Relaxed crystal structures

Ca2PbSnTe4 (P4/mmm), relaxed in HSE06:
{"group": "P4/mmm", "cell": {"a": 4.537, "c": 12.843}, "sites": [["Ca", "2g", 0, 0, 0.2506], ["Pb", "1c", 0.5, 0.5, 0], ["Sn", "1d", 0.5, 0.5, 0.5], ["Te", "1a", 0, 0, 0], ["Te", "1b", 0, 0, 0.5], ["Te", "2h", 0.5, 0.5, 0.2528]]}

Ca2PbSnTe4 (R-3m), relaxed in HSE06:
{"group": "R-3m", "cell": {"a": 4.54, "c": 44.805}, "sites": [["Pb", "3a", 0, 0, 0], ["Sn", "3b", 0, 0, 0.5], ["Ca", "6c", 0, 0, 0.2492], ["Te", "6c", 0, 0, 0.3765], ["Te", "6c", 0, 0, 0.1255]]}

Ca2PbSnTe4 (I-4m2), relaxed in HSE06:
{"group": "I-4m2", "cell": {"a": 6.415, "c": 12.885}, "sites": [["Ca", "2a", 0, 0, 0], ["Ca", "2c", 0, 0.5, 0.25], ["Pb", "2b", 0, 0, 0.5], ["Sn", "2d", 0, 0.5, 0.75], ["Te", "4e", 0, 0, 0.2473], ["Te", "4f", 0, 0.5, 0.5003]]}

Tl2HgSnTe4 (I-42m), relaxed in HSE06:
{"group": "I-42m", "cell": {"a": 8.62, "c": 7.298}, "sites": [["Tl", "4c", 0, 0.5, 0], ["Hg", "2a", 0, 0, 0], ["Sn", "2b", 0, 0, 0.5], ["Te", "8i", 0.1772, 0.1772, 0.2622]]}

Be2SnSiP4 (I-4), relaxed in HSE06:
{"group": "I-4", "cell": {"a": 5.248, "c": 10.51}, "sites": [["Be", "2a", 0, 0, 0], ["Be", "2c", 0, 0.5, 0.25], ["Sn", "2b", 0, 0, 0.5], ["Si", "2d", 0, 0.5, 0.75], ["P", "8g", 0.2182, 0.2286, 0.1326]]}
